Relaxed structures: P-3m1 ZrS2(0001) on R-3 MgPSe3(0001)

3 cells of ZrS2(0001) on 1 of MgPSe3(0001), with [1-100] along [1-210]; the film is strained by +0.3% and +0.3% in the plane and +0.0% along its normal. The learned potential PET-MAD placed the film on the substrate, for up to three pairs of terminations. DFT then relaxed up to 6 Å on each side of the interface, with the rest of the substrate held and the rest of the film rigid, and the same atoms of each slab alone.

The interface (6 Mg, 6 P, 24 S, 18 Se and 12 Zr atoms), relaxed in r2SCAN+rVV10:
66
Lattice="6.3918 0 0 -3.1959 5.5354 0 0 0 53.76" pbc="T T F"
Se 4.251 0.018 6.798
Se 1.085 1.837 6.798
Se 4.244 3.675 6.799
P 3.195 1.844 7.401
Mg 6.388 0.001 8.522
Mg -0.004 3.691 8.505
P 3.195 1.847 9.614
Se 2.148 0.017 10.22
Se 5.304 1.856 10.223
Se 2.131 3.669 10.219
Se 1.035 1.837 13.507
Se -2.122 3.72 13.507
Se 1.087 5.513 13.507
P 0 0 14.11
Mg 3.196 1.845 15.193
Mg 0 3.69 15.243
P 0 0 16.326
Se 2.109 0.022 16.93
Se 5.318 1.815 16.93
Se 2.161 3.698 16.93
Se 1.059 1.875 20.184
Se -2.116 3.684 20.183
Se 1.037 5.529 20.183
P -0.007 3.696 20.785
Mg 6.384 0.006 21.882
Mg 3.189 1.851 21.902
P -0.007 3.696 23.005
Se -1.058 1.864 23.602
Se 2.104 3.703 23.603
Se -1.069 5.522 23.602
S 4.241 0.007 26.681
S 1.044 1.854 26.681
S 4.242 3.699 26.681
Zr 6.372 0.008 28.114
Zr 3.176 1.853 28.11
Zr -0.02 3.698 28.125
S 2.11 0.01 29.55
S 5.305 1.853 29.55
S 2.112 3.698 29.55
S 4.239 0.01 32.513
S 1.043 1.855 32.513
S 4.238 3.7 32.513
Zr 6.371 0.011 33.949
Zr 3.175 1.856 33.949
Zr -0.021 3.701 33.949
S 2.109 0.008 35.385
S 5.305 1.854 35.385
S 2.109 3.699 35.385
S 4.239 0.01 38.367
S 1.043 1.855 38.367
S 4.238 3.7 38.367
Zr 6.371 0.011 39.803
Zr 3.175 1.856 39.803
Zr -0.021 3.701 39.803
S 2.109 0.008 41.239
S 5.305 1.854 41.239
S 2.109 3.699 41.239
S 4.242 0.008 44.159
S 1.046 1.853 44.159
S 4.242 3.698 44.159
Zr 6.366 0.012 45.588
Zr 3.17 1.857 45.588
Zr -0.025 3.702 45.588
S 2.11 0.007 47.021
S 5.306 1.853 47.021
S 2.11 3.698 47.021

The strained slab of P-3m1 ZrS2(0001) alone (24 S and 12 Zr atoms), relaxed in r2SCAN+rVV10:
36
Lattice="6.3918 0 0 -3.1959 5.5354 0 0 0 33.6" pbc="T T F"
S 4.234 0.013 6.653
S 1.039 1.857 6.652
S 4.233 3.702 6.652
Zr 6.368 0.007 8.085
Zr 3.172 1.852 8.09
Zr -0.024 3.697 8.085
S 2.103 0.011 9.518
S 5.3 1.857 9.518
S 2.103 3.703 9.518
S 4.235 0.011 12.44
S 1.039 1.856 12.44
S 4.235 3.701 12.44
Zr 6.368 0.012 13.876
Zr 3.172 1.858 13.876
Zr -0.024 3.703 13.876
S 2.106 0.01 15.312
S 5.302 1.855 15.312
S 2.106 3.7 15.312
S 4.235 0.011 18.294
S 1.039 1.856 18.294
S 4.235 3.701 18.294
Zr 6.368 0.012 19.731
Zr 3.172 1.858 19.731
Zr -0.024 3.703 19.731
S 2.106 0.01 21.166
S 5.302 1.855 21.166
S 2.106 3.7 21.166
S 4.239 0.009 24.086
S 1.043 1.855 24.086
S 4.239 3.7 24.086
Zr 6.363 0.013 25.515
Zr 3.167 1.858 25.515
Zr -0.029 3.704 25.515
S 2.107 0.009 26.948
S 5.303 1.854 26.948
S 2.107 3.699 26.948
